Relaxed surfaces of Al7BN8 (Cm)

Miller indices refer to the conventional cell with roughly a = 9.8 Å, b = 6.1 Å, c = 7.2 Å, beta = 132.7°. A slab's termination, or an adsorbate's site, needn't be the most stable one. Unless it was free, the lattice is the bulk crystal's, which may come from another functional.

A (001) slab (14 Al, 2 B and 16 N atoms), relaxed in r2SCAN with the first 16 atoms held:
32
Lattice="5.7546 0 0 -2.5311 5.168 0 0 0 22.8961" pbc="T T F"
N 2.283 0.222 9.84
Al 0.716 1.334 9.782
N 4.028 3.02 9.84
Al 2.34 3.938 9.782
N 5.172 0.364 10.646
N 0.89 3.034 10.625
B -0.492 3.896 10.642
Al 3.61 1.337 10.658
N -0.941 4.176 12.239
Al 5.732 0.014 12.362
N 3.069 1.675 12.383
Al 1.475 2.669 12.383
Al 2.822 0.073 13.273
N 0.244 1.612 13.282
Al 4.399 2.602 13.273
N 1.883 4.24 13.282
N -1.026 4.229 7.056
N 3.13 1.637 7.195
Al 1.648 2.561 7.297
Al -2.504 5.151 7.273
Al 2.765 0.026 7.944
Al 4.417 2.674 7.944
N 0.234 1.65 7.959
N 1.845 4.232 7.959
N 2.368 0.482 15.144
N 3.832 2.829 15.144
Al 0.681 1.423 15.15
Al 2.245 3.93 15.15
B 3.735 1.26 15.485
N 4.908 0.528 15.72
Al -0.483 3.891 15.787
N 0.975 2.981 15.999

A (51-2) slab (42 Al, 6 B and 48 N atoms), relaxed in r2SCAN with the first 37 atoms held:
96
Lattice="6.0941 0 0 -1.5252 14.0591 0 0 0 24.4727" pbc="T T F"
N 3.208 0.589 10.095
Al 4.624 9.103 10.103
N 5.984 0.599 10.155
Al 1.519 9.111 10.184
N 1.539 5.537 10.625
N 4.613 5.597 10.826
B 4.6 0.033 10.926
N 0.012 12.198 10.899
N 3.079 12.379 10.935
Al 0.037 14.047 10.897
Al 0.04 6.648 11.012
Al 3.06 6.601 10.97
N 3.078 3.13 11.69
N 0.015 3.165 11.727
Al 1.526 11.627 11.794
Al 4.611 11.609 11.794
Al 1.574 4.155 11.936
N 4.727 9.7 11.927
Al 4.563 4.164 12.016
N 1.409 9.711 11.987
N 4.582 0.59 12.457
N 1.563 0.65 12.659
N 3.056 7.251 12.732
Al 3.081 9.1 12.73
Al 0.01 1.653 12.802
Al 3.084 1.701 12.845
N 0.029 7.432 12.767
B 0.025 9.145 12.758
N 4.597 12.241 13.522
Al 1.56 6.662 13.626
Al 4.57 6.68 13.626
N 1.534 12.277 13.559
N 1.677 4.753 13.76
N 4.453 4.764 13.819
Al -0.012 13.276 13.848
Al 3.093 13.267 13.768
N 0.007 9.701 14.289
N 0.047 1.603 7.132
N 3.049 1.609 7.146
N 1.563 8.164 7.186
N 4.595 8.284 7.401
Al 1.629 9.879 7.384
Al 4.598 2.356 7.463
Al 1.545 2.454 7.488
B 4.596 9.516 7.86
N 3.065 13.041 7.879
Al 0.123 7.357 8.032
N 0.028 13.097 8.008
Al -1.513 14.036 7.996
Al 3.089 0 8.058
Al 2.991 7.373 8.06
N 0.2 5.563 8.356
N 2.915 5.59 8.416
N 4.594 10.532 8.794
Al 4.613 5.008 8.989
B 1.541 5.054 9.016
N 1.573 10.629 9.008
N 4.6 3.174 9.107
N 1.546 3.318 9.138
Al 0.043 11.718 9.089
Al 3.06 11.791 9.118
N 0.038 8.107 9.837
Al 0.013 2.491 9.893
Al 3.085 2.487 9.883
N 3.063 8.157 9.908
Al 0.033 4.035 14.419
B 3.048 4.098 14.511
N 3.092 9.719 14.494
N -0.004 2.243 14.634
N 3.067 2.483 14.684
Al 1.536 10.739 14.682
Al 4.605 10.793 14.662
N 1.536 7.301 15.43
N 4.572 7.278 15.412
Al 1.49 1.636 15.543
Al 4.622 1.641 15.572
N 3.209 13.828 15.624
Al -0.013 8.365 15.664
N -0.144 13.824 15.672
Al 3.072 8.353 15.782
Al 4.571 5.627 16.037
B 4.583 13.049 16.024
Al 1.531 5.681 16.131
N 3.037 4.71 16.154
Al 1.543 13.061 16.161
N 0.014 4.755 16.355
N 1.507 11.383 16.429
N 4.574 11.697 16.371
Al 3.05 3.132 17.103
N 1.528 2.308 17.279
N 4.578 2.32 17.299
Al 0.01 3.157 17.291
N -0.074 9.114 17.348
Al 4.545 10.153 17.35
Al 1.5 9.952 17.442
N 3.075 9.106 17.471

A (010) slab (28 Al, 4 B and 32 N atoms), relaxed in r2SCAN with the first 32 atoms held:
64
Lattice="7.1824 0 0 -0.5602 7.1768 0 0 0 24.7055" pbc="T T F"
N 6.579 3.065 10.005
Al 5.236 1.694 10.12
Al 5.595 4.719 10.099
Al 1.365 5.282 10.144
N -0.305 6.095 10.106
Al 2.284 1.13 10.165
N 3.566 2.507 10.158
N 2.708 6.653 10.258
N 5.346 0.57 11.655
N 1.196 1.265 11.655
Al 0.362 2.904 11.655
Al 3.31 3.586 11.655
N 1.601 4.264 11.655
N 4.508 5.066 11.655
B 3.694 6.538 11.655
Al 6.546 7.061 11.655
Al 2.284 1.13 13.144
N 2.708 6.653 13.051
Al 5.236 1.694 13.189
N 3.566 2.507 13.152
Al 5.595 4.719 13.21
Al 1.365 5.282 13.165
N -0.305 6.095 13.203
N 6.579 3.065 13.304
N 5.472 0.676 14.7
N 1.197 1.478 14.7
B 0.382 2.95 14.7
Al 3.234 3.473 14.7
N 1.475 4.158 14.7
N 4.507 4.853 14.7
Al 3.673 6.492 14.7
Al 6.621 7.175 14.7
N 3.599 2.481 7
N -0.396 6.084 7.011
Al 2.421 1.143 7.215
Al 1.242 5.393 7.232
N 2.5 6.646 7.176
Al 5.277 1.893 7.268
N 6.655 3.048 7.313
Al 5.787 4.642 7.285
Al 3.241 3.468 8.538
Al 6.614 7.156 8.523
N 5.466 0.661 8.583
N 1.183 1.484 8.587
B 0.392 2.926 8.577
N 1.482 4.138 8.592
N 4.509 4.848 8.574
Al 3.646 6.483 8.601
N 6.557 3.062 16.076
Al 5.21 1.706 16.234
Al 5.607 4.708 16.198
N -0.303 6.085 16.207
N 3.535 2.523 16.33
Al 1.342 5.274 16.302
N 2.7 6.637 16.323
Al 2.272 1.101 16.376
B 3.932 6.48 17.305
Al 0.518 2.852 17.538
N 5.286 0.462 17.611
Al 3.232 3.821 17.627
N 4.456 5.128 17.604
Al 6.46 7.154 17.644
N 1.113 1.206 17.817
N 1.528 4.269 17.829

A (31-1) slab (28 Al, 4 B and 32 N atoms), relaxed in r2SCAN with the first 24 atoms held:
64
Lattice="6.0941 0 0 1.5187 9.2941 0 0 0 24.95" pbc="T T F"
B 1.556 5.029 10.599
Al 4.613 4.979 10.58
N 6.129 8.215 10.738
N 3.066 8.257 10.767
Al 4.624 9.269 10.776
Al 0.001 -0.001 10.853
N 4.587 3.167 10.946
N 1.56 3.351 10.946
Al 3.092 2.766 11.94
Al 6.102 2.783 11.936
N 1.539 5.876 11.99
Al 3.06 6.987 12.119
N 4.613 5.975 12.176
Al 6.134 7.042 12.151
N 3.208 0.92 12.447
N 5.984 0.943 12.503
Al 1.562 0.49 13.352
B 4.6 0.54 13.37
N 3.078 3.726 13.51
N 6.11 3.768 13.539
Al 1.574 4.78 13.548
Al 4.563 4.804 13.625
N 3.056 7.972 13.718
N 6.123 8.156 13.718
N 4.239 0.587 7.236
Al 5.824 0.061 7.85
N 1.556 3.446 7.892
N 4.592 3.682 8.054
N 1.576 7.639 8.142
B 3.373 0.056 8.205
Al 2.999 4.398 8.223
Al 6.194 4.37 8.217
N 4.617 7.922 8.408
Al 6.186 7.229 9.122
Al 3.042 7.31 9.126
Al 4.575 2.231 9.199
N 3.038 1.126 9.319
N 6.136 1.181 9.341
Al 1.553 2.251 9.285
N 6.296 5.427 9.751
N 2.923 5.465 9.761
Al 4.611 7.537 14.599
Al 1.517 7.597 14.732
N 4.57 1.329 14.767
Al 3.116 2.507 14.831
Al 6.07 2.435 14.853
N 1.563 1.469 15.041
N 1.635 5.719 15.224
N 4.694 5.789 15.228
Al 6.168 5.125 16.165
B 2.697 5.261 16.237
N 3.007 3.798 16.337
N 4.492 8.382 16.275
Al 1.519 0.135 16.387
Al 4.352 0.3 16.416
N 1.404 8.573 16.483
N 6.125 3.278 16.616
Al 1.801 2.597 17.123
Al 4.476 6.738 17.09
Al 4.422 3.042 17.278
N 2.877 6.058 17.457
Al 1.388 7.028 17.534
N 3.466 1.535 17.558
N 6.007 6.108 17.73

A (30-1) slab (49 Al, 7 B and 56 N atoms), relaxed in r2SCAN with the first 40 atoms held:
112
Lattice="6.0909 0 0 0 16.5608 0 0 0 24.8229" pbc="T T F"
Al 3.045 15.628 10.607
N 3.045 4.571 10.664
B 0 15.627 10.657
N 0 4.639 10.814
Al 3.045 6.454 10.808
Al 0 6.473 10.943
N 0 12.047 11.048
N 3.045 11.955 11.24
Al 1.49 13.085 11.398
Al 4.601 13.085 11.398
N 1.548 2.127 11.638
N 4.542 2.127 11.638
Al 1.511 3.985 11.629
Al 4.58 3.985 11.629
N 1.649 9.645 11.89
N 4.442 9.645 11.89
Al 0 10.584 12.163
B 3.045 10.583 12.214
N 0 16.088 12.22
Al 0 1.41 12.364
N 3.045 16.156 12.37
Al 3.045 1.429 12.5
N 3.045 7.003 12.604
N 0 6.911 12.796
Al 1.556 8.041 12.954
Al 4.535 8.041 12.954
N 1.497 13.644 13.194
N 4.594 13.644 13.194
Al 1.535 15.502 13.185
Al 4.556 15.502 13.185
N 1.396 4.601 13.446
N 4.695 4.601 13.446
Al 3.045 5.54 13.719
B 0 5.539 13.77
N 3.045 11.044 13.776
N 0 11.112 13.926
Al 3.045 12.927 13.921
Al 0 12.946 14.056
N 0 1.959 14.16
N 3.045 1.867 14.352
N 4.21 1.145 7.188
N 1.4 8.264 7.493
N 4.8 8.278 7.457
Al 3.096 8.939 7.644
Al 3.189 2.6 7.719
N 6.062 15.025 7.679
Al 5.696 0.197 7.826
N 3.008 14.773 7.83
B 0.049 8.772 7.896
Al 3.072 16.487 7.853
N 0.096 5.575 7.969
Al 4.721 6.561 8.205
N 3.156 5.543 8.312
Al 1.554 6.539 8.274
N 1.437 2.712 8.378
Al 4.599 14.125 8.41
Al 1.427 14.17 8.446
N 4.564 12.328 8.628
N 1.523 12.361 8.67
Al 0.092 4.006 8.774
N 4.374 3.333 8.915
B 3.462 4.493 9.235
N 0.026 9.657 9.172
Al 6.09 11.559 9.172
N 3.072 9.778 9.264
Al 3.047 11.631 9.296
N 2.975 0.603 9.597
N 5.997 0.485 9.713
Al 1.44 1.533 9.808
Al 4.494 1.622 9.856
Al 1.571 9.038 10.016
Al 4.566 9.039 10.024
N 1.51 7.194 10.172
N 4.602 7.196 10.162
N 4.723 14.733 10.413
N 1.341 14.756 10.409
Al 4.589 2.949 14.364
Al 1.504 2.958 14.35
Al 1.512 10.373 14.579
Al 4.573 10.377 14.581
N 1.529 8.555 14.807
N 4.551 8.558 14.808
N 4.487 15.905 15.058
N 1.687 15.952 15.134
N 0 5.931 15.308
Al 0.111 0.486 15.386
Al 6.084 7.784 15.525
N 3.047 6.042 15.63
B 3.132 16.397 15.636
Al 3.039 7.892 15.67
N 6.081 13.132 15.862
Al 4.597 5.206 16.139
N 2.942 13.548 16.125
N 1.605 3.422 16.237
Al 1.495 5.214 16.151
Al 4.65 14.343 16.233
Al 3.037 2.19 16.35
N 4.496 3.414 16.258
B 6.074 11.806 16.389
Al 1.219 14.545 16.424
N 1.305 11.048 16.577
N 4.734 11.066 16.562
Al 3.006 11.858 16.652
N 3.281 0.474 16.961
Al 0.015 2.876 16.951
N 0.119 1.166 17.123
N 6.073 8.319 17.321
Al 1.414 9.326 17.302
Al 4.647 9.337 17.29
N 3.032 8.698 17.355
N 5.763 14.981 17.548
Al 4.977 0.033 17.625

A (31-2) slab (56 Al, 8 B and 64 N atoms), relaxed in r2SCAN with the first 48 atoms held:
128
Lattice="9.4297 0 0 1.9878 12.0251 0 0 0 25.0587" pbc="T T F"
Al 9.428 -0.001 11.222
Al 9.859 2.958 11.166
Al 10.422 6.012 11.222
Al 10.852 8.971 11.166
N 3.853 3.982 11.326
N 4.847 9.995 11.326
Al 4.648 2.315 11.427
N 8.006 3.301 11.447
Al 5.15 5.283 11.413
Al 5.642 8.328 11.427
N 8.999 9.313 11.447
Al 6.144 11.296 11.413
N 3.27 0.97 11.491
N 4.264 6.982 11.491
N 7.624 0.247 11.619
N 8.618 6.26 11.619
Al 7.379 1.862 12.498
Al 8.373 7.874 12.498
Al 7.876 4.841 12.561
Al 8.87 10.853 12.561
B 2.222 1.147 12.834
N 1.466 2.682 12.76
Al 2.723 4.143 12.782
N 2.048 5.95 12.806
B 3.216 7.159 12.834
N 2.46 8.695 12.76
Al 3.717 10.156 12.782
N 3.041 11.962 12.806
N 5.624 2.146 13.027
N 6.111 5.138 12.976
N 6.618 8.159 13.027
N 7.105 11.151 12.976
Al 4.93 0.681 13.935
Al 5.924 6.694 13.935
Al 5.494 3.735 13.991
Al 6.488 9.748 13.991
N 8.354 1.705 14.095
N 9.348 7.718 14.095
Al 9.15 0.038 14.196
N 3.077 1.024 14.216
Al 9.651 3.006 14.182
Al 10.144 6.051 14.196
N 4.071 7.036 14.216
Al 10.645 9.019 14.182
N 8.766 4.705 14.26
N 9.76 10.718 14.26
N 3.69 3.983 14.388
N 4.684 9.995 14.388
N 0.797 1.191 7.324
N 1.791 7.204 7.324
N 1.422 4.5 7.383
N 2.416 10.513 7.383
Al 1.855 2.707 7.459
N 5.543 3.831 7.463
Al 2.849 8.719 7.459
N 6.537 9.844 7.463
N 5.048 0.547 7.647
Al 4.709 5.392 7.55
N 6.042 6.559 7.647
Al 5.702 11.404 7.55
B 2.119 5.796 7.667
B 3.113 11.809 7.667
Al 7.001 4.887 8.146
Al 7.995 10.899 8.146
Al 5.03 2.277 8.297
Al 6.024 8.29 8.297
Al 8.801 1.569 8.538
Al 9.795 7.582 8.538
N 7.647 0.117 8.603
N 8.641 6.13 8.603
Al 9.55 4.57 8.737
N 3.279 5.624 8.651
Al 10.544 10.583 8.737
N 4.273 11.637 8.651
N 3.144 2.511 8.778
N 8.12 3.343 8.805
N 4.138 8.523 8.778
N 9.113 9.355 8.805
Al 2.903 4.109 9.705
Al 3.897 10.121 9.705
Al 2.342 1.14 9.771
Al 3.336 7.152 9.771
Al 6.611 0.462 10.064
N 5.964 2.24 10.058
B 7.143 3.442 10.121
N 6.473 4.935 10.089
Al 7.605 6.475 10.064
N 6.958 8.252 10.058
B 8.137 9.455 10.121
N 7.467 10.948 10.089
N 0.542 1.421 10.172
N 1.536 7.433 10.172
N 1.167 4.407 10.318
N 2.16 10.419 10.318
Al 2.999 2.542 15.335
Al 3.457 5.598 15.311
Al 3.993 8.555 15.335
Al 4.451 11.611 15.311
N 6.544 3.716 15.538
N 7.538 9.728 15.538
N 6.015 0.384 15.613
Al 7.215 1.96 15.583
B 7.673 4.822 15.611
N 7.009 6.396 15.613
Al 8.208 7.972 15.583
B 8.666 10.834 15.611
N 1.201 2.825 15.84
N 1.673 5.856 15.83
N 2.195 8.837 15.84
N 2.667 11.869 15.83
Al 10.117 4.453 16.431
Al 11.111 10.466 16.431
Al 0.3 1.445 16.613
Al 1.294 7.457 16.613
Al 5.1 3.839 16.726
Al 6.094 9.851 16.726
N 4.088 2.399 16.818
N 5.082 8.411 16.818
Al 4.582 0.717 16.92
N 8.453 4.669 16.932
N 4.381 5.441 16.908
Al 5.576 6.73 16.92
N 9.447 10.682 16.932
N 5.375 11.454 16.908
N 8.097 1.654 17.215
N 9.091 7.666 17.215
Al 7.058 0.26 17.542
Al 8.052 6.272 17.542

A (40-3) slab (35 Al, 5 B and 40 N atoms), relaxed in r2SCAN with the first 29 atoms held:
80
Lattice="6.0909 0 0 -3.0455 11.6416 0 0 0 24.9894" pbc="T T F"
N 3.045 10.731 10.515
Al 0 4.87 10.945
N 1.548 5.889 10.884
N 4.542 5.889 10.884
Al 3.045 4.794 11.058
Al -1.49 11.466 11.388
Al 1.49 11.466 11.388
N 1.649 1.728 11.668
N 4.442 1.728 11.668
N 3.045 8.358 11.793
N 0 8.308 11.949
Al -1.511 7.277 12.119
Al 1.511 7.277 12.119
Al 0 2.244 12.499
B 3.045 2.21 12.536
N 0 4.078 12.647
N 3.045 3.881 12.729
N -1.497 10.681 13.098
N 1.497 10.681 13.098
Al 3.045 9.662 13.159
Al 0 9.585 13.272
Al 1.49 4.616 13.602
Al 4.601 4.616 13.602
N -1.396 6.52 13.882
N 1.396 6.52 13.882
N 3.045 1.508 14.006
N 0 1.458 14.163
Al 1.511 0.427 14.333
Al 4.58 0.427 14.333
N 1.196 4.06 7.432
N 4.895 4.06 7.431
N 3.045 10.326 7.452
B 0 4.935 7.649
N 0 10.241 7.634
Al 3.046 4.416 7.919
Al -1.571 9.484 7.884
Al 1.571 9.484 7.884
Al -0.001 2.623 7.973
N 0 6.225 8.305
N 3.045 6.2 8.251
Al 3.046 0.229 8.561
N 1.417 1.205 8.589
N 4.674 1.205 8.588
Al 0 0.014 8.733
Al -1.575 6.72 9.137
Al 1.574 6.72 9.137
N -1.687 8.588 9.524
N 1.687 8.588 9.524
N 3.046 3.548 9.677
N 0 3.343 9.865
Al 1.604 2.452 9.953
Al 4.487 2.452 9.953
Al 0 9.164 10.238
B 3.045 9.067 10.316
N 0 11.007 10.427
B 0.075 7.022 14.7
Al 3.011 7.06 14.719
N 3.06 8.883 14.913
N 0.032 8.683 15.006
N 1.492 3.829 15.319
N 4.579 3.847 15.315
Al 3.046 2.802 15.434
Al -0.04 2.74 15.491
Al -1.549 9.424 15.885
Al 1.601 9.46 15.893
N -1.608 11.306 16.133
N 1.708 11.353 16.131
Al 4.609 5.391 16.201
N 0.069 6.31 16.195
N 3.032 6.206 16.521
B 0.078 0.379 16.559
Al 1.479 5.144 16.641
Al 3.107 0.382 16.821
N 0.091 1.697 17.038
N 3.002 2.089 17.163
Al 0.036 7.831 17.245
Al 3.058 7.767 17.542
N -1.503 8.607 17.548
N 1.552 8.653 17.56
Al 1.423 2.757 17.73

A (31-1) slab (28 Al, 4 B and 32 N atoms), relaxed in r2SCAN with the first 28 atoms held:
64
Lattice="6.0941 0 0 1.5187 9.2941 0 0 0 24.1581" pbc="T T F"
N 6.129 8.215 9.89
N 3.066 8.257 9.919
Al 4.624 9.269 9.928
Al 0.001 -0.001 10.005
N 4.587 3.167 10.098
N 1.56 3.351 10.097
Al 3.092 2.766 11.091
Al 6.102 2.783 11.088
N 1.539 5.876 11.142
N 4.613 5.975 11.328
Al 3.06 6.987 11.27
Al 6.134 7.042 11.303
N 3.208 0.92 11.598
N 5.984 0.943 11.655
Al 1.562 0.49 12.503
B 4.6 0.54 12.522
N 3.078 3.726 12.661
N 6.11 3.768 12.69
Al 1.574 4.78 12.7
Al 4.563 4.804 12.777
N 3.056 7.972 12.87
N 6.123 8.156 12.869
N 4.582 1.387 13.913
Al 1.56 7.571 13.863
Al 4.57 7.588 13.859
Al 6.104 2.498 14.042
N 1.563 1.486 14.1
Al 3.084 2.553 14.075
Al 5.626 0.054 7.038
N 1.561 3.434 7.029
N 4.591 3.644 7.191
N 1.561 7.655 7.279
Al 6.193 4.348 7.366
Al 3.002 4.384 7.376
B 5.006 9.279 7.436
N 4.616 7.921 7.517
Al 6.189 7.215 8.276
Al 3.027 7.334 8.27
N 3.076 1.105 8.398
Al 1.556 2.228 8.421
Al 4.591 2.259 8.419
N 6.127 1.186 8.487
N 6.288 5.42 8.889
N 2.919 5.475 8.894
Al 4.598 4.981 9.706
B 1.551 5.049 9.755
N 1.706 5.735 14.382
N 4.442 5.777 14.437
B 3.058 5.755 15.178
Al 6.131 5.305 15.373
N 1.537 8.458 15.437
Al 4.663 0.301 15.523
Al 1.47 0.289 15.602
N 4.586 8.603 15.555
N 6.117 3.543 15.662
N 3.102 3.155 15.88
Al 1.473 2.794 16.489
N 3.055 6.224 16.543
Al 4.699 2.836 16.567
Al 4.599 7.126 16.636
Al 1.523 7.139 16.668
N 6.11 6.282 16.944
N 5.334 1.226 17.036
N 0.812 1.224 17.095

A (62-3) slab (56 Al, 8 B and 64 N atoms), relaxed in r2SCAN with the first 46 atoms held:
128
Lattice="10.3592 0 0 0.0113 10.5572 0 0 0 25.3994" pbc="T T F"
N 9.332 0.923 10.602
N 4.104 10.437 10.657
Al 9.047 2.701 11.06
N 0.395 3.544 11.122
Al 3.871 3.576 11.079
Al 9.073 7.98 11.071
B 3.855 8.839 11.121
N 5.361 8.037 11.262
N 0.324 8.843 11.266
N 5.579 2.758 11.381
Al 0.07 5.301 11.734
Al 5.238 0.912 11.817
Al 5.185 6.191 11.786
Al 0.001 0.001 11.852
N 6.853 0.021 11.954
N 1.613 0.921 12.013
N 1.664 6.199 12.038
N 6.784 5.155 12.092
Al 1.394 2.699 12.507
Al 1.379 7.977 12.495
Al 6.563 8.852 12.514
B 6.535 3.558 12.556
N 3.087 8.82 12.558
N 8.042 2.755 12.698
N 3.004 3.562 12.702
N 8.27 8.034 12.817
Al 2.751 0.019 13.169
Al 7.866 0.909 13.222
Al 2.693 5.277 13.288
Al 7.929 6.188 13.252
N 9.544 5.297 13.39
N 4.305 6.196 13.449
N 4.345 0.918 13.473
N 9.476 10.431 13.528
Al 4.059 2.696 13.931
Al 9.243 3.571 13.95
Al 4.086 7.974 13.942
N 5.767 3.538 13.993
B 9.226 8.834 13.992
N 0.374 8.031 14.133
N 5.696 8.838 14.137
N 0.591 2.752 14.252
Al 5.442 5.295 14.604
Al 0.25 0.906 14.688
Al 0.198 6.185 14.657
Al 5.384 10.552 14.723
N 2.694 3.382 6.921
N 8.206 8.168 7.227
Al 4.345 2.761 7.256
N 9.2 5.324 7.631
Al 2.487 4.973 7.667
Al 7.842 6.468 7.658
N 3.796 6.212 7.765
B 9.478 8.742 7.758
N 3.877 1.132 7.882
N 9.221 10.207 7.921
Al 7.384 9.662 8.044
Al 2.151 1.993 8.103
N 5.549 3.609 8.242
Al 9.261 3.714 8.343
Al 3.94 7.884 8.34
N 5.44 8.922 8.322
N 0.222 7.997 8.362
N 0.351 2.652 8.595
Al 5.059 5.281 8.783
Al 10.283 6.228 8.833
Al 4.918 0.059 8.908
Al 10.185 0.854 8.924
N 6.649 0.779 9.04
N 1.516 0.172 9.059
N 6.65 6.227 9.083
N 1.423 5.107 9.22
Al 6.44 2.604 9.477
Al 1.274 8.955 9.545
N 8.059 3.517 9.747
Al 6.312 7.96 9.681
B 1.196 3.506 9.779
N 2.565 2.743 9.943
N 2.964 8.093 9.961
N 7.861 8.855 9.958
Al 7.689 5.26 10.341
Al 2.583 6.202 10.329
Al 7.728 0.071 10.368
Al 2.532 0.898 10.389
N 4.191 5.302 10.522
N 9.307 6.2 10.55
N 1.922 0.02 14.926
N 7.029 0.872 14.938
N 1.725 5.044 14.854
N 7.033 6.21 14.89
B 1.113 3.761 15.213
Al 6.911 8.017 15.263
Al 1.558 8.797 15.32
Al 6.823 2.668 15.35
N 8.585 8.862 15.414
N 2.978 7.706 15.508
N 8.375 3.606 15.599
N 3.38 2.544 15.853
Al 8.23 0.032 16.132
Al 2.826 5.941 16.11
Al 8.031 5.371 16.189
Al 3.11 0.633 16.29
N 4.584 5.32 16.348
N 9.689 6.213 16.328
N 9.778 1.023 16.432
N 0.72 3.617 16.622
N 4.711 10.272 16.584
Al 4.67 3.558 16.703
Al 9.603 7.979 16.813
Al 9.398 2.845 16.942
N 6.198 8.155 16.958
N 6.059 2.587 17.067
N 0.882 8.857 17.149
Al 2.079 2.653 17.184
B 4.916 8.866 17.228
Al 0.66 0.088 17.425
Al 6.001 0.847 17.388
Al 0.325 5.215 17.558
Al 5.423 6.567 17.551
N 1.928 6.035 17.743
Al 2.4 7.799 17.681
N 2.115 1.02 17.832
N 7.016 5.539 17.916
N 7.487 10.555 17.852
N 4.15 8.047 18.112
Al 7.558 8.79 18.082
N 9.207 4.155 18.37
B 8.016 4.802 18.399

A (40-1) slab (35 Al, 5 B and 40 N atoms), relaxed in r2SCAN with the first 30 atoms held:
80
Lattice="6.0909 0 0 -3.0455 11.6215 0 0 0 24.8915" pbc="T T F"
N 3.045 10.328 10.635
N 0 10.262 10.838
Al -1.556 11.403 10.843
Al 1.556 11.403 10.843
Al 0 4.753 11.147
N 0 2.868 11.256
Al 3.045 4.79 11.278
N 3.045 2.955 11.395
N -1.396 8.06 11.792
N 1.396 8.06 11.792
Al 3.045 9.027 11.937
B 0 9.033 11.987
Al 1.535 2.416 12.291
Al 4.556 2.416 12.291
N 1.497 0.577 12.548
N 4.594 0.577 12.548
N 0 5.537 12.853
N 3.045 5.472 13.056
Al -1.49 6.613 13.061
Al 1.49 6.613 13.061
Al 0 11.584 13.365
Al 0 0 13.496
N 0 9.699 13.474
N 3.045 9.786 13.613
N 1.649 3.27 14.009
N 4.442 3.27 14.009
Al 0 4.237 14.154
B 3.045 4.243 14.204
Al -1.535 9.248 14.509
Al 1.535 9.248 14.509
N 0 1.921 7.458
N 1.699 6.034 7.574
N 4.392 6.034 7.574
Al 0 6.753 7.662
B 3.045 6.626 7.913
Al 1.31 0.706 8.034
Al 4.781 0.706 8.034
N -1.511 10.545 8.109
N 1.511 10.545 8.109
N 3.045 3.322 8.345
Al 1.587 4.375 8.481
Al 4.504 4.375 8.481
N 0 3.112 8.554
Al 3.045 9.735 8.768
Al 0 9.808 8.874
N 3.045 7.761 8.994
N 0 7.917 9.074
Al 3.045 2.216 9.747
N 1.394 1.301 9.774
N 4.697 1.301 9.774
B 0 2.179 9.873
Al -1.494 7.243 9.988
Al 1.494 7.243 9.988
N 1.529 5.337 10.298
N 4.561 5.337 10.298
N -1.508 7.364 14.8
N 1.508 7.364 14.8
N 3.045 0.632 15.121
N 0 0.948 15.141
Al 1.599 1.745 15.127
Al 4.492 1.745 15.127
N 3.045 4.853 15.684
Al 3.045 6.759 15.653
Al 0 6.829 15.752
N 0 4.941 15.926
N -1.66 9.956 16.307
N 1.66 9.956 16.307
Al 1.539 4.137 16.406
Al 4.552 4.137 16.406
Al 0 10.941 16.563
B 3.045 10.574 16.856
N 1.548 2.454 17.001
N 4.543 2.454 17.001
Al 0 1.364 17.177
Al -1.571 8.394 17.323
Al 1.571 8.394 17.323
N 3.045 7.416 17.387
N 0 7.619 17.421
Al 3.045 1.529 17.677
N 3.045 11.422 17.93

A (001) slab (14 Al, 2 B and 16 N atoms), relaxed in RPBE with the first 20 atoms held:
32
Lattice="5.8318 0 0 -2.5671 5.2364 0 0 0 23.0207" pbc="T T F"
N 0.988 3.02 5.628
N 4.964 0.541 5.93
Al -0.487 3.939 5.873
B 3.781 1.279 6.172
N 2.398 0.497 6.506
Al 0.684 1.447 6.503
N 3.874 2.864 6.506
Al 2.266 3.985 6.503
Al 2.858 0.075 8.408
N 0.246 1.634 8.398
Al 4.455 2.637 8.408
N 1.906 4.297 8.398
Al 5.81 0.014 9.331
N 3.107 1.699 9.31
Al 1.492 2.706 9.31
N -0.955 4.231 9.463
N 5.239 0.37 11.069
Al 3.657 1.356 11.058
N 0.892 3.079 11.09
B -0.502 3.949 11.073
N 2.309 0.187 11.847
N 4.113 3.081 11.847
Al 0.743 1.338 11.91
Al 2.39 3.98 11.91
Al 2.813 0.01 13.779
N 0.249 1.662 13.767
Al 4.494 2.706 13.779
N 1.882 4.281 13.767
Al 1.693 2.58 14.414
Al -2.515 5.204 14.446
N 3.191 1.646 14.525
N -1.021 4.273 14.697

A (001) slab with H added as an adsorbate (14 Al, 2 B, 1 H and 16 N atoms, net moment 1 μB), relaxed in RPBE with the first 20 atoms held:
33
Lattice="5.8318 0 0 -2.5671 5.2364 0 0 0 23.0207" pbc="T T F"
N 0.988 3.02 5.628
N 4.964 0.541 5.93
Al -0.487 3.939 5.873
B 3.781 1.279 6.172
N 2.398 0.497 6.506
Al 0.684 1.447 6.503
N 3.874 2.864 6.506
Al 2.266 3.985 6.503
Al 2.858 0.075 8.408
N 0.246 1.634 8.398
Al 4.455 2.637 8.408
N 1.906 4.297 8.398
Al 5.81 0.014 9.331
N 3.107 1.699 9.31
Al 1.492 2.706 9.31
N -0.955 4.231 9.463
N 5.239 0.37 11.069
Al 3.657 1.356 11.058
N 0.892 3.079 11.09
B -0.502 3.949 11.073
N 2.299 0.181 11.852
Al 0.728 1.336 11.936
N 4.114 3.092 11.852
Al 2.385 3.994 11.936
Al 2.84 0.024 13.721
Al 4.494 2.675 13.721
N 0.254 1.652 13.773
N 1.894 4.281 13.773
Al 1.701 2.576 14.421
N 3.205 1.638 14.498
N -1.059 4.296 14.671
Al 5.694 0.086 14.803
H -0.749 4.104 15.63

A (001) slab with H added as an adsorbate (14 Al, 2 B, 1 H and 16 N atoms, net moment 1 μB), relaxed in RPBE with the first 20 atoms held:
33
Lattice="5.8318 0 0 -2.5671 5.2364 0 0 0 23.0207" pbc="T T F"
N -1.038 4.283 5.801
N 3.174 1.657 5.947
Al -2.531 5.214 6.045
Al 1.676 2.591 6.072
Al 2.798 0.027 6.712
N 0.232 1.673 6.726
Al 4.472 2.712 6.712
N 1.865 4.291 6.726
N 2.31 0.22 8.638
Al 0.724 1.353 8.578
N 4.084 3.065 8.638
Al 2.369 3.991 8.578
N 0.892 3.079 9.431
B -0.502 3.949 9.448
N 5.239 0.37 9.452
Al 3.657 1.356 9.463
N -0.955 4.231 11.058
Al 5.81 0.014 11.19
N 3.107 1.699 11.211
Al 1.492 2.706 11.211
Al 2.854 0.059 12.085
N 0.259 1.649 12.129
Al 4.468 2.648 12.085
N 1.898 4.278 12.129
N 2.432 0.482 13.967
Al 0.7 1.382 13.978
N 3.903 2.841 13.967
Al 2.332 3.999 13.978
B 3.784 1.277 14.281
N 4.973 0.535 14.571
N 1.001 3.012 14.897
Al -0.61 4.017 14.978
H 1.339 2.801 15.842
